Relaxed surfaces of GeS2 (P3121)

Miller indices refer to the conventional cell with roughly a = 6.1 Å, c = 6.8 Å. A slab's termination, or an adsorbate's site, needn't be the most stable one. Unless it was free, the lattice is the bulk crystal's, which may come from another functional.

A (10-11) slab (9 Ge and 18 S atoms), relaxed in r2SCAN with the first 9 atoms held:
27
Lattice="5.8828 0 0 2.9414 8.6701 0 0 0 25.5862" pbc="T T F"
S 3.871 7.813 11.072
Ge 1.605 4.043 11.484
S 6.688 6.097 11.837
Ge 5.615 0.791 11.984
S 3.747 4.154 12.13
Ge 4.546 6.208 12.483
S 0.93 2.439 12.895
S 4.148 0.215 13.575
S 4.148 7.043 14.514
S 4.03 2.116 6.991
Ge 4.63 6.666 6.993
S 6.95 7.006 7.57
S 1.146 0.141 7.845
Ge 4.866 0.275 7.999
Ge 3.689 3.271 8.857
S 4.648 5.179 9.031
S 1.517 3.308 9.384
S 4.301 1.254 10.139
S 6.984 4.907 14.861
Ge 4.496 1.11 15.601
Ge 5.785 6.425 15.937
S 0.767 1.262 16.176
S 3.726 3.098 16.245
Ge 1.494 3.353 16.404
S 6.76 8.158 16.96
S 5.199 5.444 17.906
S 6.962 4.475 18.325

A (10-13) slab (15 Ge and 30 S atoms), relaxed in r2SCAN with the first 17 atoms held:
45
Lattice="5.8828 0 0 2.9414 16.8171 0 0 0 24.7198" pbc="T T F"
S 3.747 6.648 10.583
S 6.812 8.518 10.758
Ge 1.605 6.428 11.201
S 4.148 10.79 11.255
S 7.089 12.855 11.34
Ge 1.605 0.401 11.394
S 3.871 15.128 11.837
S 3.747 0.181 12.011
Ge 5.615 9.508 12.36
S 0.806 2.018 12.708
S 3.871 3.888 12.883
Ge 4.546 1.798 13.326
S 1.206 6.16 13.38
S 4.148 8.225 13.465
Ge 7.487 12.588 13.519
S 6.812 10.498 13.962
S 3.747 12.367 14.137
S 4.28 6.231 7.071
S 5.179 8.043 7.277
Ge 7.471 13.12 7.38
S 3.645 9.424 7.749
Ge 1.715 2.874 8.352
S 6.805 11.102 8.546
S 3.768 12.991 8.602
S 7.215 15.066 8.738
Ge 4.435 5.182 9.094
Ge 4.703 10.922 9.089
S 3.843 3.074 9.246
S 1.189 0.823 9.27
S 6.672 5.029 9.59
Ge 2.614 14.204 10.267
Ge 2.614 4.812 14.453
S 6.672 13.987 15.129
S 4.13 1.374 15.449
S 3.843 15.943 15.47
Ge 4.702 8.094 15.631
Ge 4.435 13.834 15.624
S 1.33 3.949 15.981
S 3.767 6.025 16.118
S 6.804 7.914 16.175
Ge 7.6 16.142 16.369
S 3.643 9.593 16.969
Ge 1.586 5.895 17.339
S 5.176 10.974 17.444
S 4.277 12.787 17.648
